Relaxed structures from a DFT study of an O vacancy near the interface of amorphous HfO2 on amorphous InGaZnO4

They can include metastable forms and reference structures, such as a clean host or a free molecule. Learned potentials proposed many of the starting structures, and made any amorphous part.

A periodic cell (Ga40Hf80In40O319Zn40), relaxed in HSE06:
519
Lattice="11 11 0 -11 11 0 0 0 26.3517" pbc="T T T"
O -3.126 12.068 0.049
O -4.956 8.416 0.104
O 6.046 8.424 0.124
O 7.898 12.091 0.072
In -9.292 9.329 0.246
In 1.706 9.331 0.245
O 4.343 5.743 0.436
O 4.355 16.736 0.418
O -5.828 11.088 0.458
O 5.184 11.103 0.484
O -7.574 8.293 0.648
Ga 0.854 4.331 0.712
O 3.421 8.296 0.669
Ga 0.85 15.336 0.722
In -1.418 2.126 0.929
O -0.626 5.605 0.87
In -1.462 13.136 0.905
O -0.623 16.607 0.874
Zn -5.781 13.024 1.002
Zn 5.221 13.04 1.02
O 0.179 7.979 1.125
O 0.196 18.973 1.12
O -3.343 9.791 1.508
O 7.669 9.804 1.518
Zn -4.031 7.501 1.589
Zn 6.968 7.489 1.597
O -3.821 5.428 1.683
O -3.82 16.422 1.698
In -6.168 9.574 1.807
In 4.839 9.576 1.819
In -1.307 9.538 1.88
O -10.266 10.304 1.856
O 0.736 10.3 1.861
In -9.12 12.039 1.917
In 1.878 12.044 1.927
In -1.299 20.535 1.88
O 0.73 2.83 1.977
O 1.831 5.368 1.968
O 0.76 13.848 1.992
O 1.841 16.377 1.971
Zn -3.737 11.597 2.067
Zn 7.27 11.611 2.073
Ga -2.006 5.513 2.223
In 3.628 6.615 2.213
O -7.364 13.152 2.203
O 3.638 13.156 2.214
Ga -2.003 16.515 2.23
In 3.632 17.614 2.186
O -2.23 7.45 2.317
O -2.221 18.456 2.31
O -4.395 13.419 2.362
O 6.596 13.425 2.397
Ga 0.642 6.768 2.458
Ga 0.653 17.773 2.465
O -1.766 14.67 2.637
O -1.772 3.673 2.652
O -1.754 11.882 2.667
O 9.251 11.888 2.688
O -5.657 7.757 2.77
O 5.349 7.76 2.781
O -7.8 10.445 2.819
O 3.205 10.453 2.822
Zn 2.951 3.787 2.893
Zn 2.946 14.792 2.894
Zn -4.802 15.21 2.941
Zn 6.197 15.228 2.92
O 1.974 7.829 3.107
O 1.986 18.838 3.105
O -5.15 10.845 3.397
O 5.858 10.849 3.405
O 4.496 4.9 3.459
O 4.501 15.905 3.457
O -0.542 5.931 3.628
Ga -9.37 9.623 3.586
Ga 1.638 9.622 3.57
O -0.534 16.93 3.625
Zn -6.77 11.929 3.716
Zn 4.241 11.939 3.721
In 0.095 3.85 3.803
Zn -2.845 13.447 3.847
In 0.1 14.848 3.797
O -0.718 9.294 3.934
Zn 8.143 13.455 3.862
O -0.696 20.297 3.933
O -9.77 11.604 4.109
O 1.217 11.611 4.103
O -3.345 5.979 4.54
In -1.895 7.593 4.53
O -3.327 16.995 4.527
In -1.885 18.603 4.523
O 1.989 4.023 4.567
In -0.808 11.366 4.609
In 10.201 11.379 4.616
O 1.992 15.022 4.579
In -5.217 7.179 4.733
In 5.794 7.2 4.747
O 3.68 6.859 4.934
Ga -4.166 10.376 4.852
Ga 6.843 10.386 4.859
O 3.676 17.842 4.949
O -3.729 8.643 4.972
O 7.289 8.655 4.978
O -4.227 14.288 5.019
O 6.78 14.265 5.07
O -0.764 2.635 5.223
O -2.826 11.662 5.243
O -0.788 13.635 5.197
O 8.184 11.667 5.259
O -8.951 9.425 5.439
O 2.073 9.447 5.415
O -7.254 12.699 5.402
O 3.752 12.695 5.418
In 3.627 4.861 5.535
In 3.635 15.842 5.539
Ga -3.741 4.814 5.913
Ga -3.733 15.823 5.888
Ga -8 8.021 6.137
Ga 3.004 8.037 6.125
In -8.983 11.64 6.117
In 2.025 11.605 6.096
Zn 5.444 13.139 6.108
Zn -5.572 13.166 6.087
O -5.366 5.62 6.299
O -5.018 11.081 6.338
O 5.984 11.08 6.345
O -5.349 16.637 6.284
O -1.101 7.498 6.477
O -0.039 10.738 6.509
O -1.072 18.495 6.459
O -0.03 21.756 6.511
O -6.251 8.482 6.713
O 4.754 8.476 6.72
Zn 0.37 8.79 6.777
Zn 0.389 19.799 6.759
Ga -0.358 14.033 6.948
Ga -0.332 3.042 6.977
Ga -3.264 11.967 7.099
Ga 7.762 11.96 7.114
O 0.063 4.775 7.416
O -2.677 4.884 7.419
O 1.811 7.45 7.368
O 0.088 15.748 7.412
O -2.659 15.883 7.388
O 1.822 18.407 7.386
O 3.304 4.546 7.535
Ga -6.124 10.145 7.479
Ga 4.881 10.138 7.492
Ga -1.255 6.089 7.607
O 1.005 12.906 7.614
O 3.311 15.479 7.553
Ga -1.222 17.072 7.567
O 1.014 1.914 7.664
Zn -5.445 6.98 7.709
Zn 5.546 6.958 7.727
O -7.865 10.707 7.695
O 3.133 10.695 7.709
O -4.515 13.245 7.703
O 6.5 13.217 7.748
O -1.784 2.167 7.805
O -1.797 13.155 7.774
Zn 1.739 5.615 8.066
O -2.545 10.59 8.089
O 8.491 10.586 8.095
Zn 1.763 16.583 8.08
In -0.61 11.385 8.458
In 10.421 11.398 8.467
O -3.804 7.295 8.661
O 7.181 7.302 8.69
O 0.596 20.524 8.834
O 0.573 9.533 8.852
In -3.2 14.454 8.935
In -3.173 3.444 8.962
O 5.777 10.398 9.041
O -5.259 10.401 9.053
Ga -8.635 10.018 9.248
Zn 2.066 13.242 9.157
Ga 4.252 15.508 9.224
O 4.514 17.424 9.23
Zn 2.014 2.26 9.321
Ga 4.173 4.51 9.273
O 4.525 6.406 9.257
In -3.433 9.188 9.275
In 7.581 9.197 9.285
Ga 2.363 9.979 9.262
O -0.757 17.64 9.314
O -0.794 6.659 9.358
Zn -5.564 12.425 9.49
Zn 5.563 12.379 9.489
O -7.092 13.683 9.523
O 3.964 13.665 9.549
O 6.132 15.485 9.936
O 2.353 5.439 10.032
O -7.384 8.886 9.953
O 3.65 8.896 9.981
O -4.86 15.475 9.997
Ga -0.1 19.289 10.031
Ga -0.124 8.315 10.077
O 2.423 16.363 10.1
O -8.821 11.483 10.299
O 2.162 11.454 10.285
O -3.841 12.96 10.296
O -0.943 11.906 10.43
O 7.225 12.949 10.368
In -4.642 6.565 10.498
In 6.336 6.587 10.526
Ga 3.152 7.135 10.503
O 10.114 11.796 10.463
Ga 3.171 18.113 10.491
O -1.74 9.025 10.631
O -1.929 14.931 10.571
O -1.701 19.972 10.632
O -2.044 3.966 10.721
O 0.921 2.901 10.848
Ga -1.362 5.673 10.845
Ga -1.369 16.664 10.776
O 1.377 13.727 10.948
Ga -6.076 9.807 11.018
O 1.39 18.834 11.029
O 1.395 7.933 11.057
O -4.53 8.725 11.073
O 6.522 8.792 11.108
Ga 4.92 9.81 11.114
O -5.874 11.605 11.318
O 5.061 11.631 11.297
In -2.729 11.641 11.376
In 8.355 11.633 11.446
Zn 0.645 11.638 11.543
Ga 1.733 4.373 11.561
O -2.829 6.449 11.629
Zn -10.289 11.589 11.566
In 3.425 12.816 11.561
Ga 1.719 15.387 11.617
O -2.83 17.394 11.601
Zn -4.298 14.324 11.697
O -6.43 6.698 11.835
O 4.559 6.792 11.832
Zn 7.078 14.38 11.783
O 3.539 4.002 11.902
O 0.072 5.307 11.912
O 0.016 16.205 11.899
In -7.541 12.616 11.992
O 3.497 14.882 12.171
In -0.781 3.162 12.43
In -1.143 14.21 12.445
In -2.404 8.459 12.596
O 0.323 9.984 12.572
In -2.43 19.417 12.561
O 0.498 20.954 12.645
O -6.834 9.322 12.675
Ga 4.421 5.257 12.803
O 4.233 9.398 12.79
Ga 4.512 16.186 12.841
Ga 1.041 8.342 12.942
O -3.036 13.158 12.9
Ga 1.068 19.265 12.889
O -2.953 10.504 13.048
O 8.222 13.14 12.959
O 8.231 10.484 13.127
O -4.897 15.487 13.136
O 6.225 15.495 13.137
O -0.129 12.613 13.231
O 0.148 1.497 13.305
Zn -5.5 8.172 13.346
O -0.603 18.484 13.333
O -0.611 7.504 13.355
O 2.75 12.015 13.351
O 1.274 3.877 13.529
O 2.004 6.772 13.471
Zn 5.505 8.211 13.483
O 2.007 17.747 13.504
Zn -3.201 5.788 13.628
O 1.227 14.963 13.579
Zn -3.329 16.732 13.643
O -3.812 7.622 13.846
O 7.21 7.584 13.819
O -1.546 4.592 13.932
O -1.633 15.608 13.943
Zn 10.476 10.722 14.037
Zn -0.555 10.765 14.022
Hf 0.303 5.676 14.073
Hf 0.198 16.711 14.105
Zn 3.332 10.321 14.193
Zn -7.561 9.954 14.279
Hf 1.562 13.186 14.433
Hf 1.829 1.956 14.515
O 4.231 5.65 14.605
Hf -3.461 11.98 14.635
Hf 7.691 11.997 14.728
O 4.299 16.602 14.664
O 1.853 8.91 14.792
O 1.836 19.835 14.916
O -5.105 13.341 15.123
O 5.888 13.306 15.122
O -7.662 11.59 15.16
Hf 2.969 7.192 15.277
O 4.702 8.238 15.325
O -6.422 8.447 15.3
Hf 2.955 18.101 15.332
O -1.912 10.936 15.403
Hf -5.541 15.28 15.407
Hf 5.647 15.263 15.392
O 9.239 11.004 15.501
O -3.691 5.248 15.618
O -10.165 11.242 15.612
O 0.79 11.304 15.553
O -3.787 16.18 15.617
O -4.909 10.873 15.737
O -2.378 13.385 15.699
O -2.214 2.44 15.763
O 1.695 5.629 15.837
O -0.75 6.06 15.847
O 6.331 10.872 15.779
O 3.062 13.694 15.806
O -7.668 14.054 15.764
O 1.618 16.619 15.824
O 0.632 2.747 15.881
O -0.841 17.001 15.871
O 0.359 13.752 15.971
Hf -1.883 4.418 16.129
O 3.671 10.715 16.083
Hf -1.99 15.357 16.16
Hf -6.319 12.412 16.444
Hf 4.659 12.337 16.521
Hf -0.858 12.226 16.607
Hf -0.661 1.312 16.698
Hf -5.105 9.041 16.762
Hf 5.75 9.151 16.766
Hf 1.241 9.685 16.757
Hf 1.109 20.59 16.794
O -3.461 8.014 16.933
O 7.4 8.088 16.982
O 2.339 7.845 17.156
O -0.233 8.244 17.155
O 2.303 18.762 17.205
O -0.339 19.167 17.192
O 5.408 15.292 17.334
Hf 1.915 3.457 17.371
Hf 0.579 6.387 17.41
O -5.622 15.368 17.378
Hf 0.514 17.323 17.439
O -0.162 4.265 17.543
Hf 1.802 14.342 17.451
O -0.186 15.299 17.613
O -5.94 7.405 17.794
O -0.519 10.599 17.828
O -2.721 4.676 17.935
O 4.998 7.444 17.923
O 10.504 10.582 17.874
O -5.082 12.512 18.046
O -2.77 15.673 17.959
O -8.539 10.303 18.052
O 5.893 12.493 18.09
Hf -4.273 6.114 18.164
Hf -1.968 8.75 18.168
O -7.487 13.309 18.186
Hf -4.365 17.16 18.17
Hf -2.067 19.742 18.185
O 2.274 10.263 18.322
O -1.666 12.971 18.309
O 3.496 13.291 18.252
O 1.083 1.919 18.386
O -1.648 1.95 18.353
O 2.07 5.186 18.533
O -5.858 9.907 18.462
O 2.042 16.138 18.546
O 5.099 9.934 18.591
O -3.056 10.389 18.556
O 7.935 10.416 18.64
O 1.052 12.947 18.601
Hf -7.483 8.495 18.959
Hf 3.516 8.516 19.035
O -2.916 7.2 19.227
Hf -5.769 14.238 19.171
Hf 5.219 14.231 19.179
O -2.946 18.19 19.235
Hf -1.177 3.783 19.268
O -0.437 6.098 19.279
Hf -1.209 14.792 19.294
O -0.455 17.1 19.327
Hf -1.344 11.425 19.644
Hf -8.446 11.842 19.566
O -5.209 5.324 19.693
O 1.639 7.79 19.714
Hf -4.689 11.258 19.729
Hf 9.611 11.405 19.673
Hf 2.559 11.846 19.663
O -5.218 16.335 19.739
O 1.624 18.812 19.69
Hf 6.288 11.255 19.797
O -1.033 8.94 19.985
O -1.079 19.917 20.006
O -4.167 13.536 20.199
O 6.829 13.55 20.212
O -6.456 12.279 20.307
Hf 1.351 5.786 20.364
O 4.548 12.294 20.386
Hf 1.344 16.78 20.372
O -2.378 4.769 20.503
O -8.025 9.946 20.492
O -10.481 11.161 20.522
O -2.399 15.781 20.535
O 0.434 4.011 20.649
O -6.763 7.607 20.607
O 2.961 9.946 20.63
O 0.501 11.177 20.599
O 4.226 7.616 20.691
O 0.405 15.033 20.707
O -1.291 2.203 20.77
O -1.303 13.203 20.752
O -6.85 14.827 20.789
O 4.144 14.842 20.793
Hf -1.765 6.671 20.902
O -2.91 11.173 20.914
Hf -1.779 17.688 20.92
O 8.072 11.202 20.987
Hf 0.742 20.132 21.037
Hf 0.773 9.141 21.058
O -8.738 12.979 21.284
O -5.024 9.915 21.412
O 2.261 12.999 21.369
O 5.97 9.916 21.479
Hf 4.64 5.729 21.609
Hf 4.641 16.734 21.587
O 0.132 6.999 21.739
O 0.133 18.02 21.749
Hf -3.457 3.578 21.774
Hf -3.487 14.578 21.772
Hf 0.392 2.24 21.855
O -3.074 7.824 21.879
Hf 0.375 13.241 21.866
O -3.1 18.826 21.9
O 2.514 5.917 21.978
O 2.522 16.952 21.972
Hf -6.837 9.226 22.2
O -4.519 5.229 22.268
Hf 4.159 9.23 22.269
Hf -6.9 13.323 22.293
Hf 4.112 13.344 22.325
O -4.526 16.223 22.307
Hf -3.115 9.779 22.389
Hf 7.874 9.778 22.423
O 2.054 8.679 22.609
O -0.935 9.559 22.567
O 2.067 19.705 22.556
O -0.934 20.57 22.567
O -2.095 5.576 22.833
O -6.981 11.218 22.8
O 4.024 11.238 22.854
O -4.872 13.436 22.881
O 6.149 13.461 22.904
O -2.091 16.605 22.86
O -5.941 7.399 23.05
O 5.065 7.394 23.108
O 4.114 4.279 23.21
O 4.12 15.3 23.207
O -2.286 2.868 23.27
O -2.312 13.885 23.264
O 0.593 0.818 23.43
Hf 1.516 6.95 23.445
Hf 1.516 17.986 23.444
O 0.399 3.397 23.503
O 0.59 11.819 23.451
O 0.377 14.39 23.523
Hf -3.773 6.728 23.552
Hf -3.777 17.728 23.58
O -2.51 11.103 24.008
O 8.498 11.098 24.041
O -3.791 8.772 24.097
O 7.225 8.767 24.136
Hf -1.332 4.418 24.347
O -7.781 13.089 24.255
O 3.239 13.125 24.299
Hf -1.33 15.417 24.349
Hf -0.62 10.418 24.375
Hf 10.391 10.418 24.376
O -7.051 9.269 24.465
O 3.95 9.282 24.51
O 0.073 6.023 24.58
O -4.902 11.319 24.566
O 6.112 11.329 24.592
Hf -3.719 13.005 24.58
Hf 7.304 13.012 24.589
O 0.077 17.031 24.574
O 2.942 6.351 24.694
O 2.937 17.36 24.686
Hf -6.896 11.232 24.842
O -5.132 5.868 24.875
O 0.604 8.634 24.897
Hf 4.115 11.254 24.879
O -5.134 16.851 24.906
O 0.618 19.634 24.883
Hf 1.188 2.063 24.982
Hf 1.18 13.062 25.001
Hf 3.978 4.378 25.174
O -2.512 6.38 25.219
Hf 3.964 15.369 25.17
Hf -6.436 7.443 25.302
Hf 4.563 7.441 25.334
O -2.516 17.365 25.254
O -2.816 3.657 25.565
O -2.803 14.626 25.586
O -5.476 14.081 25.738
Hf -3.737 10.031 25.776
Hf 7.278 10.04 25.796
O 5.524 14.098 25.759
O -0.2 0.798 25.909
O -0.291 3.329 25.923
Hf -0.854 7.282 25.854
O -1.716 9.243 25.875
O -0.219 11.797 25.918
O -0.291 14.328 25.938
Hf -0.85 18.276 25.858
O -1.695 20.244 25.888
O 2.235 3.69 25.988
O 2.222 14.706 25.991
O -8.626 11.376 26.108
O 2.366 11.389 26.123
Zn -4.211 4.827 26.247
Zn -4.182 15.818 26.259
